Relaxed point defects in Sc2GeO5 (C2/c)

Each is one defect in a periodic cell, named by the atoms that it adds and removes. Nearby atoms may have rearranged, and its site needn't be the most stable one. Unless it was free, the lattice is the bulk crystal's, which may come from another functional.

O in place of one Sc atom (Ge12O61Sc23, charge -3), loosely relaxed in r2SCAN:
96
Lattice="-5.2448 0 8.6776 -6.9793 9.7997 -0.0896 -6.9793 -9.7997 -0.0896" pbc="T T T"
Sc -6.212 -4.807 -0.035
Sc -7.709 -1.541 0.01
Sc -13.082 -1.111 -0.016
O -10.044 -3.821 0.376
O -3.21 -0.595 0.458
O -9.456 2.781 0.559
O -7.55 -6.019 0.86
O -7.667 0.462 0.92
O -9.289 5.415 0.863
O -13.653 0.608 0.992
O -6.52 3.273 1.009
O -7.65 7.746 1.009
O -6.697 -2.999 1.129
O -2.482 2.002 1.075
Sc -9.611 -5.737 1.173
O -9.417 -1.264 1.179
Sc -9.719 0.864 1.217
Ge -10.463 4.088 1.217
Sc -2.624 -2.39 1.309
Ge -10.477 -2.604 1.568
O -12.155 -2.108 1.595
O -5.173 -5.291 1.742
Ge -3.465 0.659 1.655
O -5.198 0.972 1.719
O -11.322 -5.484 2.352
O -11.442 1.464 2.386
Ge -13.09 0.886 2.626
Ge -6.043 3.917 2.58
Ge -6.119 -2.572 2.746
O -4.405 -2.194 2.674
Sc -13.838 -2.406 2.808
O -7.065 5.308 2.938
Sc -6.813 -5.715 2.972
O -8.756 -5.48 3.035
Sc -6.963 0.767 2.968
O -9.99 3.875 2.987
O -10.072 -3.092 3.203
O -2.814 0.062 3.18
O -8.96 1.013 3.227
O -7.234 -1.29 3.276
O -14.195 2.102 3.28
O -8.871 7.097 3.314
O -13.422 -0.5 3.642
O -6.531 2.674 3.718
O -6.556 -3.833 3.902
Sc -10.355 2.149 4.033
Sc -8.861 5.1 4.137
Sc -10.304 -5.057 4.16
Sc -10.338 8.026 4.359
Sc -8.946 -8.384 4.455
Sc -8.861 -2.091 4.47
O -10.403 -7.089 4.602
O -12.879 -2.579 4.722
O -12.578 3.752 4.718
O -5.73 0.537 4.752
O -12.244 -5.197 4.967
O -11.908 1.181 5.128
O -10.321 6.013 5.212
O -10.329 -1.149 5.368
O -16.397 -0.316 5.446
O -9.294 3.251 5.377
O -9.297 -3.866 5.544
O -5.184 -2.059 5.503
Sc -5.3 2.519 5.46
Sc -12.293 -0.807 5.565
Sc -12.303 5.668 5.636
Ge -13.095 2.381 5.731
Ge -13.119 -3.925 5.814
O -14.706 1.776 5.926
O -7.83 -1.15 6.041
Ge -6.145 -0.652 5.975
O -7.857 5.514 5.971
O -7.035 2.041 6.773
O -13.988 5.169 6.801
Ge -8.691 2.59 6.896
O -14.043 -1.052 6.965
Ge -15.768 -0.656 7.064
O -11.232 -7.69 7.227
O -11.888 -6.353 7.209
Ge -8.675 -4.169 7.174
Sc -9.487 -0.84 7.292
Sc -9.544 5.706 7.3
O -12.46 -3.478 7.386
O -9.706 1.241 7.401
O -12.5 2.679 7.364
O -16.815 -2.076 7.452
O -11.511 -0.576 7.649
O -5.609 -0.166 7.56
O -11.521 5.383 7.554
O -9.537 -5.411 8.079
O -9.059 -2.723 8.109
O -8.929 3.852 8.083
Sc -12.865 -7.91 8.441
O -16.352 0.312 8.402
Sc -13.012 4.336 8.489
Sc -11.455 1.42 8.588

O in place of one Sc atom (Ge12O61Sc23, charge -5), loosely relaxed in r2SCAN:
96
Lattice="-5.2448 0 8.6776 -6.9793 9.7997 -0.0896 -6.9793 -9.7997 -0.0896" pbc="T T T"
Sc -13.031 -1.03 -0.095
Sc -6.253 1.431 -0.04
Sc -7.734 -1.508 0.143
O -10.016 -3.738 0.38
O -3.272 -0.533 0.501
O -9.467 2.773 0.537
O -7.658 -6.032 0.825
O -9.289 5.424 0.858
O -7.707 0.516 1.016
O -13.602 0.676 0.961
O -6.557 3.326 1.047
O -7.678 7.869 1.021
O -6.648 -2.973 1.146
O -2.563 2.052 1.119
Sc -9.648 -5.672 1.174
Sc -9.773 0.849 1.196
Ge -10.457 4.082 1.186
Sc -2.632 -2.345 1.328
O -12.239 -2.22 1.443
O -9.415 -1.247 1.443
O -5.22 -5.5 1.584
Ge -10.54 -2.584 1.6
Ge -3.521 0.7 1.717
O -5.246 1.038 1.788
O -11.333 -5.443 2.399
O -11.417 1.535 2.372
Ge -13.063 0.943 2.606
Ge -6.05 3.938 2.619
Ge -6.065 -2.529 2.745
O -4.362 -2.107 2.735
Sc -13.888 -2.347 2.823
Sc -6.824 -5.705 2.924
O -8.739 -5.312 3.003
O -10.009 3.896 2.972
O -7.031 5.347 3.013
Sc -7.01 0.81 3.051
O -2.828 0.091 3.21
O -8.913 7.051 3.24
O -10.26 -3.037 3.274
O -7.201 -1.277 3.319
O -14.2 2.092 3.314
O -9.008 0.952 3.371
O -13.116 -0.538 3.512
O -6.371 -3.878 3.837
O -6.512 2.727 3.796
Sc -10.404 2.168 4.062
Sc -8.883 5.14 4.118
Sc -10.28 -5.001 4.189
Sc -9.028 -1.842 4.389
Sc -10.22 8.145 4.497
Sc -9.047 -8.53 4.648
O -10.353 -7.023 4.594
O -12.578 3.754 4.718
O -12.912 -2.593 4.773
O -5.818 0.593 4.788
O -15.372 -0.918 5.064
O -12.132 -5.231 5.207
O -11.958 1.192 5.165
O -10.311 6.049 5.223
O -9.386 3.298 5.4
O -9.236 -3.712 5.479
O -10.47 -1.087 5.452
O -5.216 -2.024 5.559
Sc -12.484 -0.784 5.615
Sc -5.166 2.459 5.572
Sc -12.28 5.704 5.597
Ge -13.119 2.415 5.752
Ge -13.136 -3.94 5.863
O -17.257 0.305 5.876
O -7.911 -1.029 5.989
Ge -6.189 -0.625 5.988
O -14.728 1.83 6.002
O -7.867 5.464 5.972
Ge -15.832 -0.544 6.826
O -7.074 2.199 6.794
O -13.956 5.222 6.766
Ge -8.748 2.669 6.916
Ge -8.633 -4.055 7.105
O -14.037 -0.907 7.198
O -16.847 -2.01 7.289
Sc -9.531 -0.782 7.321
Sc -9.549 5.789 7.279
O -11.673 -6.886 7.409
O -9.739 1.303 7.437
O -12.495 2.712 7.382
O -12.489 -3.558 7.452
O -5.735 -0.072 7.59
O -11.514 5.421 7.554
O -11.509 -0.547 7.797
O -9.477 -5.333 7.958
O -8.941 -2.634 8.084
O -9.004 3.922 8.114
Sc -11.486 -5.125 8.421
O -16.314 0.203 8.434
Sc -12.988 -7.931 8.49
Sc -12.998 4.389 8.466

O in place of one Sc atom (Ge12O61Sc23, charge +2, atomic moments summing to 0.9 μB), loosely relaxed in r2SCAN:
96
Lattice="-5.2448 0 8.6776 -6.9793 9.7997 -0.0896 -6.9793 -9.7997 -0.0896" pbc="T T T"
Sc -7.743 -8.13 -0.082
Sc -6.275 1.679 -0.077
Sc -7.684 -1.621 0
Sc -7.607 5.049 -0.009
O -10.067 2.258 0.069
O -7.674 -6.068 0.351
O -10.09 -3.713 0.409
O -3.058 -0.59 0.461
O -13.608 0.314 0.934
O -6.479 3.576 0.938
O -9.551 5.074 0.883
O -7.76 7.115 0.878
O -7.636 0.703 1.026
Sc -9.595 -5.675 1.09
O -6.68 -3.136 1.098
O -9.422 -1.162 1.145
O -2.476 2.015 1.111
Sc -2.796 -2.56 1.235
Ge -10.581 3.698 1.275
Ge -10.595 -2.431 1.5
O -5.296 -5.722 1.553
O -12.309 -2.049 1.624
Ge -3.475 0.65 1.633
Sc -9.551 0.798 1.586
O -5.169 1.106 1.665
O -11.25 -5.542 2.502
O -4.366 -2.13 2.555
Ge -13.082 0.657 2.568
Ge -5.994 3.961 2.564
Ge -6.036 -2.64 2.661
O -11.36 0.872 2.73
O -9.858 3.171 2.813
Sc -13.943 -2.477 2.878
O -8.748 -5.403 2.983
Sc -6.783 0.693 2.957
Sc -6.811 -5.764 3.057
O -14.119 2.026 3.062
O -7.047 5.275 3.101
O -10.13 -2.838 3.161
O -7.085 -1.345 3.206
O -2.938 0.082 3.212
O -8.951 6.98 3.251
O -8.793 0.536 3.498
O -6.595 2.687 3.632
O -13.863 -0.46 3.731
O -6.156 -3.954 3.79
Sc -10.224 -4.638 4.092
Sc -8.937 4.879 4.107
Sc -15.545 0.98 4.198
Sc -8.92 -1.55 4.279
Sc -10.339 7.975 4.304
Sc -10.31 1.479 4.457
O -12.77 -2.561 4.682
O -5.721 0.603 4.793
O -13.174 3.815 4.939
O -10.335 -7.445 5.148
O -12.037 -5.235 5.226
O -10.324 5.901 5.212
O -10.362 -0.594 5.315
O -9.305 3.083 5.298
O -9.149 -3.468 5.384
O -16.334 -0.455 5.44
O -12.139 1.274 5.437
Sc -5.654 2.557 5.401
O -5.166 -2.027 5.47
Sc -12.348 5.718 5.629
Sc -12.351 -0.755 5.7
Ge -13.099 -3.904 5.77
O -7.83 5.457 5.865
O -7.871 -1.009 6.014
Ge -6.155 -0.652 5.955
Ge -13.329 2.455 6.034
O -14.82 1.482 6.068
O -10.212 -7.57 6.523
O -7.026 2.233 6.862
Ge -8.736 2.721 6.93
Ge -8.714 -3.971 7.023
O -13.989 -0.948 7.035
O -13.936 5.628 6.976
O -11.397 -7.304 7.12
Ge -15.604 -0.237 7.05
Sc -9.396 5.979 7.296
O -12.548 -3.385 7.367
Sc -9.486 -0.741 7.356
O -5.602 -0.164 7.544
O -9.729 1.36 7.468
O -9.748 -5.277 7.56
O -12.728 3.04 7.563
O -11.501 -0.59 7.732
O -11.388 6.073 7.676
O -16.586 -1.59 7.778
O -9.05 4.035 8.032
O -9.196 -2.675 8.137
Sc -11.466 -4.774 8.521
O -16.097 0.986 8.504
Sc -11.571 8.197 8.572

O in place of one Sc atom (Ge12O61Sc23, charge -2, atomic moments summing to 0.9 μB), loosely relaxed in r2SCAN:
96
Lattice="-5.2448 0 8.6776 -6.9793 9.7997 -0.0896 -6.9793 -9.7997 -0.0896" pbc="T T T"
Sc -7.791 -8.083 -0.08
Sc -6.233 -4.764 -0.005
Sc -7.71 -1.524 0.011
Sc -13.085 -1.165 -0.031
O -10.046 -3.804 0.365
O -3.151 -0.572 0.445
O -7.595 -6.09 0.621
O -9.484 2.79 0.556
O -7.676 0.486 0.904
O -9.315 5.408 0.888
O -13.674 0.524 1.032
O -6.525 3.269 1.007
O -7.641 7.688 0.976
Sc -9.608 -5.712 1.118
O -6.718 -3.008 1.144
O -2.529 1.995 1.144
O -9.425 -1.25 1.161
Sc -9.734 0.871 1.202
Ge -10.487 4.083 1.235
Sc -2.619 -2.399 1.306
Ge -10.472 -2.593 1.566
O -12.147 -2.076 1.606
O -5.221 -5.342 1.743
Ge -3.503 0.619 1.684
O -5.223 0.94 1.715
O -11.309 -5.482 2.339
O -11.452 1.443 2.389
Ge -6.031 3.924 2.562
O -4.408 -2.189 2.664
Ge -13.089 0.863 2.653
Ge -6.122 -2.566 2.753
Sc -13.839 -2.413 2.804
Sc -6.996 0.762 2.948
O -7.062 5.301 2.94
Sc -6.782 -5.711 3.037
O -8.727 -5.456 2.959
O -10.019 3.868 2.999
O -10.071 -3.091 3.199
O -2.832 0.027 3.194
O -8.976 0.999 3.221
O -14.211 2.102 3.238
O -7.24 -1.288 3.276
O -8.867 7.091 3.309
O -13.466 -0.502 3.678
O -6.512 2.67 3.699
O -6.534 -3.821 3.923
Sc -10.363 2.131 4.039
Sc -10.282 -5.067 4.129
Sc -8.862 5.087 4.136
Sc -8.926 -8.411 4.443
Sc -10.324 8.016 4.357
Sc -8.87 -2.083 4.468
O -10.393 -7.115 4.608
O -12.878 -2.587 4.709
O -12.6 3.757 4.739
O -5.772 0.544 4.759
O -12.229 -5.207 4.971
O -11.934 1.181 5.128
O -10.319 5.998 5.22
O -10.325 -1.138 5.369
O -16.39 -0.324 5.445
Sc -5.309 2.492 5.383
O -9.256 3.232 5.351
O -9.298 -3.878 5.534
O -5.154 -2.047 5.538
Sc -12.296 -0.817 5.566
Sc -12.3 5.678 5.665
Ge -13.114 -3.93 5.805
Ge -13.103 2.382 5.755
O -14.731 1.819 5.918
O -7.823 -1.161 6.049
Ge -6.143 -0.661 5.978
O -7.849 5.496 5.976
O -6.941 2.24 6.839
O -13.992 5.185 6.821
Ge -8.663 2.629 6.889
O -14.033 -1.04 6.966
O -11.526 -6.347 7.065
Ge -15.76 -0.652 7.064
Ge -8.681 -4.148 7.17
Sc -9.485 -0.834 7.285
Sc -9.546 5.715 7.298
O -11.261 -7.639 7.376
O -12.433 -3.469 7.367
O -9.642 1.248 7.389
O -12.493 2.692 7.372
O -16.803 -2.071 7.456
O -5.617 -0.113 7.559
O -11.526 5.416 7.576
O -11.5 -0.562 7.659
O -9.55 -5.366 8.107
O -9.064 -2.708 8.113
O -8.995 3.852 8.091
O -16.366 0.334 8.376
Sc -13.023 4.352 8.503
Sc -11.441 1.429 8.574

O in place of one Sc atom (Ge12O61Sc23, charge -4, atomic moments summing to 0.9 μB), relaxed in r2SCAN:
96
Lattice="-5.2448 0 8.6776 -6.9793 9.7997 -0.0896 -6.9793 -9.7997 -0.0896" pbc="T T T"
Sc -13.041 -1.045 -0.066
Sc -6.246 1.435 -0.049
Sc -7.713 -1.525 0.124
O -10.038 -3.757 0.391
O -3.245 -0.536 0.495
O -9.46 2.777 0.554
O -7.66 -6.021 0.834
O -9.297 5.424 0.858
O -7.69 0.502 0.996
O -13.621 0.662 0.971
O -6.549 3.319 1.038
O -7.665 7.837 0.992
O -6.663 -2.986 1.148
O -2.554 2.049 1.118
Sc -9.658 -5.683 1.185
Sc -9.745 0.862 1.23
Ge -10.466 4.083 1.193
Sc -2.627 -2.354 1.314
O -9.402 -1.249 1.385
O -12.208 -2.167 1.498
O -5.226 -5.488 1.593
Ge -10.516 -2.581 1.606
Ge -3.517 0.699 1.706
O -5.242 1.032 1.774
O -11.338 -5.454 2.416
O -11.434 1.514 2.388
Ge -13.081 0.931 2.615
Ge -6.059 3.943 2.609
Ge -6.083 -2.537 2.743
O -4.374 -2.128 2.71
Sc -13.869 -2.358 2.803
Sc -6.829 -5.702 2.926
O -8.757 -5.372 3.033
Sc -6.997 0.816 3.034
O -10.025 3.917 2.981
O -7.041 5.352 2.995
O -2.848 0.104 3.216
O -10.213 -3.048 3.272
O -7.201 -1.271 3.324
O -8.994 1.014 3.317
O -14.226 2.095 3.298
O -8.901 7.081 3.253
O -13.225 -0.518 3.566
O -6.547 2.743 3.788
O -6.415 -3.868 3.851
Sc -10.405 2.188 4.055
Sc -8.884 5.145 4.125
Sc -10.291 -5.012 4.202
Sc -8.957 -1.93 4.429
Sc -10.291 8.107 4.435
Sc -9.006 -8.436 4.557
O -10.39 -7.039 4.657
O -12.593 3.746 4.715
O -12.959 -2.554 4.782
O -5.778 0.61 4.776
O -15.492 -0.84 5.087
O -12.164 -5.189 5.186
O -11.94 1.197 5.168
O -10.322 6.062 5.213
O -10.409 -1.104 5.432
O -9.39 3.309 5.406
O -9.233 -3.745 5.499
O -5.219 -2.026 5.532
Sc -12.379 -0.779 5.627
Sc -5.27 2.534 5.561
Sc -12.292 5.692 5.603
O -17.146 0.178 5.805
Ge -13.119 2.404 5.756
Ge -13.156 -3.903 5.872
O -7.875 -1.03 6.016
Ge -6.165 -0.609 5.973
O -14.726 1.792 5.984
O -7.879 5.477 5.983
O -7.088 2.177 6.792
O -13.958 5.211 6.776
Ge -15.785 -0.582 6.931
Ge -8.758 2.665 6.918
Ge -8.634 -4.077 7.13
O -14.02 -0.951 7.153
Sc -9.508 -0.785 7.323
Sc -9.553 5.77 7.295
O -11.701 -6.853 7.391
O -16.822 -2.022 7.353
O -9.738 1.293 7.434
O -12.505 2.709 7.383
O -12.489 -3.527 7.453
O -5.621 -0.031 7.539
O -11.517 5.42 7.552
O -11.505 -0.554 7.751
O -9.486 -5.354 7.97
O -8.953 -2.643 8.089
O -9.008 3.908 8.123
Sc -11.492 -5.102 8.434
O -16.317 0.252 8.433
Sc -12.974 -7.917 8.49
Sc -13.005 4.385 8.473

O in place of one Ge atom (Ge11O61Sc24, charge +2), loosely relaxed in r2SCAN:
96
Lattice="-5.2448 0 8.6776 -6.9793 9.7997 -0.0896 -6.9793 -9.7997 -0.0896" pbc="T T T"
Sc -7.591 4.858 -0.026
Sc -7.735 -1.398 0.069
O -7.528 -5.824 0.282
O -10.04 -3.794 0.379
O -3.115 -0.606 0.438
O -10.062 2.91 0.594
O -7.836 6.961 0.834
O -13.623 0.157 0.993
O -7.712 0.634 0.98
O -6.532 3.463 1.042
O -6.273 -5.925 1.123
Sc -9.663 -5.722 1.111
O -6.613 -2.865 1.099
O -9.583 -1.167 1.125
O -2.4 2.009 1.075
O -9.385 5.144 1.205
Sc -2.8 -2.475 1.315
Sc -9.718 0.863 1.447
Ge -10.576 -2.576 1.533
O -12.309 -2.275 1.529
O -10.325 3.954 1.536
Ge -3.449 0.679 1.61
O -5.171 1.051 1.631
O -11.261 -5.499 2.462
O -4.344 -2.099 2.646
Ge -13.112 0.642 2.606
Ge -5.996 3.918 2.644
Ge -6.034 -2.535 2.737
O -11.391 1.033 2.721
O -9.877 3.51 2.818
Sc -13.859 -2.493 2.894
O -8.719 -5.524 2.96
Sc -6.843 0.772 3.002
Sc -6.809 -5.803 3.134
O -14.147 1.982 3.143
O -10.097 -2.985 3.166
O -2.885 0.126 3.185
O -7.026 5.254 3.168
O -7.128 -1.29 3.283
O -8.89 7.104 3.295
O -8.87 0.594 3.418
O -6.171 -3.955 3.726
O -13.608 -0.585 3.768
O -6.43 2.647 3.763
Sc -8.898 5.014 4.127
Sc -10.215 -4.953 4.198
Sc -8.989 -1.623 4.231
Sc -8.869 -8.375 4.321
Sc -10.284 8.11 4.348
Sc -10.351 1.352 4.541
O -12.768 -2.676 4.67
O -5.724 0.529 4.817
O -12.681 3.805 4.828
O -10.213 -7.047 4.963
O -9.319 3.077 5.201
O -10.276 5.986 5.235
O -9.147 -3.53 5.331
O -10.418 -0.67 5.281
O -12.03 -5.269 5.36
O -5.166 -2.052 5.43
O -16.337 -0.203 5.46
O -12.219 1.165 5.459
Sc -5.258 2.449 5.548
Sc -12.452 -0.863 5.626
Sc -12.258 5.721 5.603
Ge -13.107 -3.961 5.81
Ge -6.224 -0.73 5.928
O -14.877 2.185 5.938
Ge -13.17 2.551 5.948
O -7.836 5.426 5.924
O -7.932 -1.154 6.009
O -6.975 2.192 6.837
Ge -8.663 2.674 6.812
O -13.94 5.458 6.935
Ge -8.656 -3.933 6.958
O -14.023 -0.987 6.984
Ge -15.717 -0.537 7.086
Sc -16.5 2.547 7.193
O -11.403 -7.713 7.309
O -12.535 -3.25 7.334
Sc -9.53 -0.752 7.333
O -9.724 1.318 7.287
Sc -9.41 5.83 7.294
O -9.751 -5.257 7.442
O -12.621 3.004 7.543
O -16.712 -1.914 7.551
O -5.754 -0.407 7.59
O -11.498 -0.512 7.746
O -11.435 5.899 7.652
O -9.027 3.903 8.014
O -9.313 -2.812 8.189
O -15.91 0.811 8.203
Sc -12.883 -8.335 8.448
Sc -11.307 -4.331 8.472
Sc -11.496 1.576 8.577
Sc -11.629 7.998 8.553

O in place of one Ge atom (Ge11O61Sc24, charge -2), loosely relaxed in r2SCAN:
96
Lattice="-5.2448 0 8.6776 -6.9793 9.7997 -0.0896 -6.9793 -9.7997 -0.0896" pbc="T T T"
Sc -7.819 -1.396 -0.096
Sc -6.414 7.995 0.007
Sc -6.106 -4.297 0.138
O -9.494 5.623 0.289
O -10.127 -3.81 0.407
O -3.139 -0.656 0.361
O -7.517 -5.584 0.872
O -13.4 0.231 0.872
O -7.623 0.503 0.859
O -9.069 2.958 0.909
O -6.4 3.418 0.898
O -9.637 -1.156 1.02
O -2.358 2.003 0.999
Sc -9.554 -5.684 1.15
O -6.875 -2.596 1.149
Sc -9.613 0.955 1.317
O -7.907 7.636 1.256
Sc -2.905 -2.514 1.351
Ge -3.435 0.667 1.475
Ge -10.549 -2.563 1.579
O -5.138 1.052 1.555
O -10.301 3.264 1.648
O -12.295 -2.335 1.652
O -5.354 -4.355 2.062
O -11.303 -5.472 2.498
Ge -12.999 0.63 2.532
Ge -6.038 3.906 2.546
O -11.261 0.832 2.616
Ge -6.066 -2.687 2.734
O -4.482 -1.843 2.652
Sc -6.781 -5.608 2.906
Sc -6.77 0.664 2.919
O -13.935 2.085 2.913
Sc -14.009 -2.514 2.951
O -7.209 5.172 3.005
O -9.933 -3.132 3.14
O -2.81 0.293 3.093
O -9.998 3.352 3.062
O -8.821 -5.918 3.214
O -8.718 0.828 3.213
O -7.058 -1.286 3.46
O -9.096 7.012 3.543
O -13.597 -0.567 3.678
O -6.36 2.596 3.673
Sc -8.827 -7.94 3.998
O -6.877 -3.704 4.027
Sc -10.349 8.441 4.236
Sc -10.318 -4.984 4.297
Sc -10.194 1.449 4.302
Sc -9.043 4.918 4.255
Sc -8.719 -2.123 4.428
O -12.617 3.866 4.597
O -12.777 -2.695 4.716
O -5.643 0.496 4.826
O -10.325 -7.015 5.034
O -10.229 -0.802 5.173
O -12.104 1.204 5.211
O -9.192 2.985 5.291
O -12.185 -5.273 5.382
O -5.004 -2.099 5.421
O -16.446 0.018 5.428
Sc -12.328 -0.816 5.498
Sc -5.376 2.456 5.543
O -10.466 5.48 5.514
O -9.289 -3.756 5.633
Sc -12.461 5.697 5.611
O -14.817 2.24 5.672
Ge -13.098 2.584 5.691
Ge -13.183 -3.919 5.917
Ge -6.142 -0.819 5.88
O -7.93 5.519 5.975
O -7.791 -1.384 6.149
O -14.065 4.99 6.69
O -14.069 -0.968 6.77
O -6.982 2.134 6.865
Ge -8.667 2.612 6.925
Sc -9.589 -7.317 7
Ge -15.759 -0.508 6.973
Sc -9.569 -0.885 7.233
O -11.474 -7.684 7.312
O -12.534 2.878 7.334
Ge -8.68 -4.142 7.355
O -9.666 1.228 7.398
Sc -9.621 5.786 7.365
O -12.621 -3.315 7.464
O -16.748 -1.89 7.49
O -11.557 -0.511 7.508
O -5.682 -0.456 7.547
O -9.847 -5.466 7.737
O -11.707 5.99 7.852
O -9.636 -2.782 8.134
O -15.833 0.906 8.062
O -9.012 3.883 8.076
Sc -12.862 -8.45 8.426
Sc -11.472 1.512 8.492
Sc -13.087 4.539 8.564

O in place of one Ge atom (Ge11O61Sc24, charge -4), loosely relaxed in r2SCAN:
96
Lattice="-5.2448 0 8.6776 -6.9793 9.7997 -0.0896 -6.9793 -9.7997 -0.0896" pbc="T T T"
Sc -6.164 -4.558 -0.074
Sc -7.715 -1.463 -0.02
O -7.748 -5.791 0.213
O -9.466 2.685 0.159
O -9.341 5.661 0.166
Sc -6.278 8.614 0.155
O -10.168 -3.787 0.382
O -3.22 -0.714 0.461
O -7.572 0.455 0.95
O -13.562 0.596 1.044
Sc -9.591 -5.699 1.073
O -9.499 -1.193 1.067
O -2.386 1.984 1.104
O -6.605 3.258 1.053
O -7.741 7.741 1.106
O -6.769 -2.849 1.166
Sc -2.742 -2.528 1.333
Sc -9.571 0.971 1.256
O -12.416 3.413 1.415
Ge -10.512 -2.542 1.575
Ge -3.398 0.62 1.59
O -5.297 -4.925 1.73
O -12.2 -2.066 1.675
O -5.113 1.018 1.698
O -11.288 -5.447 2.423
O -11.291 1.05 2.498
Ge -6.008 3.928 2.568
O -4.459 -2.174 2.721
Ge -13.008 0.81 2.713
Ge -6.178 -2.522 2.794
O -8.667 -5.501 2.908
Sc -13.903 -2.439 2.87
Sc -6.68 -5.698 3.032
Sc -6.878 0.841 2.994
O -9.93 3.955 3.017
O -7.044 5.282 3.015
O -9.999 -3.068 3.169
O -2.822 0.024 3.152
O -8.807 1.254 3.173
O -14.11 2.081 3.315
O -8.943 7.027 3.314
O -7.237 -1.209 3.36
O -13.617 -0.524 3.703
O -6.336 2.703 3.777
Sc -10.373 2.336 3.919
O -6.58 -3.782 3.956
Sc -10.153 -5.044 4.179
Sc -8.891 5.038 4.176
Sc -8.862 -8.47 4.315
Sc -10.365 7.983 4.375
Sc -8.836 -2.078 4.499
O -10.235 -7.11 4.66
O -12.853 -2.65 4.711
O -12.429 3.742 4.678
O -5.722 0.544 4.839
O -12.063 1.153 5.034
O -10.333 -1.115 5.343
O -10.335 6.02 5.307
O -12.025 -5.227 5.381
O -16.383 -0.326 5.43
O -9.284 3.2 5.419
O -9.116 -3.792 5.523
Sc -12.303 -0.832 5.547
Sc -5.167 2.479 5.542
O -5.184 -2.054 5.59
Ge -13.087 2.437 5.71
Sc -12.344 5.657 5.7
Ge -13.111 -3.927 5.896
O -14.799 2.004 5.941
Ge -6.163 -0.658 6.04
O -7.829 -1.208 6.139
O -7.844 5.494 6.067
O -14.069 4.796 6.578
O -6.913 2.27 6.834
O -14.058 -1.01 6.912
Ge -8.635 2.606 6.932
Ge -15.783 -0.714 7.054
O -11.238 -7.584 7.25
Ge -8.592 -4.136 7.278
Sc -9.551 -0.892 7.29
O -12.386 2.658 7.3
Sc -9.643 5.694 7.349
O -12.492 -3.241 7.401
O -9.565 1.202 7.471
Sc -16.184 2.496 7.489
O -9.822 -5.39 7.559
O -16.879 -2.017 7.552
O -11.55 -0.461 7.584
O -5.688 -0.138 7.636
O -11.633 5.429 7.609
O -9.535 -2.791 8.064
O -9.096 3.816 8.126
O -16.182 0.539 8.223
Sc -12.739 -7.856 8.495
Sc -13.22 4.199 8.491
Sc -11.377 1.446 8.575

O in place of one Ge atom (Ge11O61Sc24, charge -6), loosely relaxed in r2SCAN:
96
Lattice="-5.2448 0 8.6776 -6.9793 9.7997 -0.0896 -6.9793 -9.7997 -0.0896" pbc="T T T"
Sc -7.399 -7.871 -0.071
Sc -8.147 4.155 -0.055
Sc -6.436 8.037 -0.034
O -7.838 -5.66 0.106
Sc -6.284 -4.41 0.062
O -9.56 5.53 0.322
O -10.139 -3.781 0.368
O -3.171 -0.677 0.417
O -9.469 2.722 0.373
O -13.635 0.266 0.93
O -7.501 0.49 0.891
Sc -9.597 -5.666 1.049
O -9.509 -1.193 1.039
O -2.352 2.026 1.045
O -6.593 3.332 1.04
O -6.957 -2.668 1.112
O -5.897 -6.979 1.201
O -7.906 7.571 1.208
Sc -2.899 -2.552 1.296
Sc -9.481 0.896 1.286
Ge -3.343 0.657 1.534
Ge -10.518 -2.544 1.556
O -12.257 -2.262 1.589
O -5.052 1.082 1.638
O -5.524 -4.401 1.97
O -11.316 -5.406 2.403
O -11.244 1.071 2.431
Ge -12.994 0.805 2.461
O -4.491 -2 2.646
Ge -6.032 3.936 2.599
Ge -6.129 -2.741 2.702
Sc -6.626 -5.796 2.929
O -8.633 -5.541 2.888
Sc -13.949 -2.426 2.91
Sc -6.772 0.732 2.959
O -9.963 -3.063 3.143
O -2.751 0.133 3.12
O -9.982 3.866 3.071
O -7.1 5.259 3.081
O -8.713 1.127 3.183
O -7.112 -1.271 3.339
O -14.083 1.986 3.255
O -8.997 7.064 3.55
O -13.352 -0.527 3.615
O -6.297 2.641 3.748
Sc -10.255 2.19 3.953
O -6.781 -3.686 4.107
Sc -10.173 -5.052 4.153
Sc -8.962 4.989 4.248
Sc -10.378 8.293 4.227
Sc -8.815 -8.317 4.393
Sc -8.649 -2.225 4.458
O -10.284 -7.05 4.592
O -12.842 -2.659 4.694
O -12.551 3.797 4.654
O -5.59 0.504 4.803
O -11.857 1.228 5.138
O -10.223 -1.156 5.278
O -9.064 3.079 5.346
O -12.058 -5.237 5.363
Sc -12.195 -0.809 5.44
O -16.408 -0.167 5.417
O -5.028 -2.085 5.464
O -10.435 5.596 5.495
O -9.191 -3.883 5.566
Sc -5.149 2.47 5.563
Ge -13.017 2.448 5.715
Sc -12.418 5.688 5.726
Ge -13.114 -3.918 5.893
O -14.68 1.979 5.916
Ge -6.069 -0.734 5.957
O -7.744 -1.264 6.083
O -7.847 5.514 6.096
O -14.075 4.906 6.722
O -14.036 -0.903 6.801
O -6.839 2.238 6.892
Ge -8.545 2.626 6.945
Ge -15.754 -0.548 7.016
O -11.224 -7.696 7.224
Sc -9.493 -0.854 7.199
Ge -8.687 -4.186 7.325
O -12.448 -3.159 7.343
O -12.329 2.843 7.303
O -9.506 1.224 7.45
Sc -9.669 5.772 7.373
O -16.738 -1.948 7.473
O -11.485 -0.402 7.513
O -5.61 -0.364 7.582
O -9.971 -5.35 7.716
O -11.715 6.019 7.797
O -9.466 -2.717 8.058
O -9.16 3.826 8.089
O -16.043 0.641 8.253
Sc -16.691 2.603 8.399
Sc -12.968 -1.364 8.538
Sc -11.319 1.52 8.519
